Relaxed structures from a DFT study of atomic H adsorbed on Ge(110), with one H on each top Ge atom

They can include metastable forms and reference structures, such as a clean host or a free molecule. Learned potentials proposed many of the starting structures, and made any amorphous part.

A slab (Ge60H25, net moment 1 μB), relaxed in r2SCAN+rVV10 with the first 24 atoms held:
85
Lattice="11.9997 0 0 0 11.3135 0 0 0 27" pbc="T T F"
H 2 0.518 5
H 6 0.518 5
H 10 0.518 5
H 0 3.724 5
H 4 3.724 5
H 8 3.724 5
H 2 6.175 5
H 6 6.175 5
H 10 6.175 5
H 0 9.381 5
H 4 9.381 5
H 8 9.381 5
Ge 2 1.414 6.253
Ge 6 1.414 6.253
Ge 10 1.414 6.253
Ge 0 2.828 6.253
Ge 4 2.828 6.253
Ge 8 2.828 6.253
Ge 2 7.071 6.253
Ge 6 7.071 6.253
Ge 10 7.071 6.253
Ge 0 8.485 6.253
Ge 4 8.485 6.253
Ge 8 8.485 6.253
Ge 1.998 -0.001 8.234
Ge 10.002 -0.001 8.234
Ge 0 4.239 8.235
Ge 3.998 4.244 8.235
Ge 8.002 4.244 8.235
Ge 1.998 5.656 8.234
Ge 6 5.655 8.232
Ge 10.002 5.656 8.234
Ge 0 9.896 8.236
Ge 3.997 9.898 8.236
Ge 8.003 9.898 8.236
Ge 6 11.301 8.222
Ge 2.001 1.411 10.228
Ge 6 1.414 10.21
Ge 9.999 1.411 10.227
Ge 0 2.827 10.23
Ge 4.001 2.824 10.223
Ge 7.999 2.824 10.223
Ge 1.994 7.062 10.233
Ge 6 7.07 10.224
Ge 10.006 7.062 10.233
Ge 0 8.488 10.234
Ge 3.998 8.479 10.224
Ge 8.002 8.479 10.224
Ge 2.011 0.001 12.223
Ge 9.989 0.001 12.223
Ge 0 4.232 12.229
Ge 4.014 4.229 12.22
Ge 7.986 4.229 12.22
Ge 2.006 5.641 12.224
Ge 9.994 5.641 12.224
Ge 6 5.657 12.214
Ge 0 9.913 12.224
Ge 4.005 9.898 12.225
Ge 7.995 9.898 12.225
Ge 6 11.302 12.182
Ge 2.022 1.425 14.2
Ge 9.979 1.425 14.2
Ge 0 2.788 14.194
Ge 1.997 7.084 14.188
Ge 6 7.077 14.192
Ge 10.003 7.084 14.188
Ge 0 8.471 14.184
Ge 4.001 8.462 14.193
Ge 7.999 8.462 14.193
Ge 3.926 2.949 14.296
Ge 8.074 2.949 14.295
H 6.001 0.495 15.093
Ge 6 2.023 15.184
H 3.531 4.011 15.344
H 8.469 4.012 15.343
H 2.014 0.522 15.449
H 9.987 0.522 15.449
H 0.001 3.688 15.446
H 6 6.168 15.437
H 0 9.357 15.444
H 4.002 9.357 15.446
H 7.999 9.357 15.447
H 1.985 6.207 15.453
H 10.015 6.206 15.453
H 6 2.378 16.682

A slab (Ge60H25, net moment 1 μB), relaxed in r2SCAN+rVV10 with the first 24 atoms held:
85
Lattice="11.9997 0 0 0 11.3135 0 0 0 27" pbc="T T F"
H 2 0.518 5
H 6 0.518 5
H 10 0.518 5
H 0 3.724 5
H 4 3.724 5
H 8 3.724 5
H 2 6.175 5
H 6 6.175 5
H 10 6.175 5
H 0 9.381 5
H 4 9.381 5
H 8 9.381 5
Ge 2 1.414 6.253
Ge 6 1.414 6.253
Ge 10 1.414 6.253
Ge 0 2.828 6.253
Ge 4 2.828 6.253
Ge 8 2.828 6.253
Ge 2 7.071 6.253
Ge 6 7.071 6.253
Ge 10 7.071 6.253
Ge 0 8.485 6.253
Ge 4 8.485 6.253
Ge 8 8.485 6.253
Ge 6 -0.001 8.232
Ge 10 -0.001 8.232
Ge 0.001 4.242 8.234
Ge 4 4.242 8.234
Ge 8 4.243 8.234
Ge 2 5.655 8.233
Ge 6 5.655 8.233
Ge 10 5.655 8.233
Ge 0 9.899 8.233
Ge 4 9.899 8.234
Ge 8 9.902 8.232
Ge 2 11.311 8.232
Ge 2 1.41 10.226
Ge 6 1.411 10.225
Ge 10 1.411 10.225
Ge -0.001 2.827 10.225
Ge 4.001 2.827 10.224
Ge 8 2.829 10.226
Ge 2 7.067 10.225
Ge 6 7.069 10.228
Ge 10 7.069 10.228
Ge 0.001 8.485 10.226
Ge 3.999 8.485 10.226
Ge 8 8.481 10.224
Ge 0.002 4.238 12.221
Ge 3.998 4.237 12.221
Ge 8.001 4.243 12.223
Ge 2 5.652 12.218
Ge 6.001 5.654 12.219
Ge 9.999 5.656 12.22
Ge 0 9.896 12.219
Ge 4.001 9.897 12.22
Ge 8 9.895 12.235
Ge 2 11.309 12.219
Ge 6.001 11.31 12.217
Ge 9.999 11.309 12.217
Ge 2 1.424 14.192
Ge 6 1.424 14.189
Ge 10 1.423 14.189
Ge 0 2.807 14.193
Ge 4 2.808 14.193
Ge 8.001 2.808 14.192
Ge 2 7.081 14.188
Ge 6.006 7.094 14.202
Ge 9.994 7.095 14.204
Ge 0.003 8.467 14.191
Ge 3.998 8.465 14.191
Ge 7.999 8.488 14.225
H 2 0.526 15.444
H 6.005 0.52 15.437
H 9.996 0.518 15.437
H 0.001 3.704 15.446
H 3.999 3.705 15.445
H 8.001 3.704 15.446
H 2 6.184 15.441
H 5.99 6.182 15.444
H 10.009 6.183 15.446
H 0.019 9.368 15.44
H 3.986 9.363 15.443
H 9.465 9.006 17.17
H 9.889 8.927 17.776
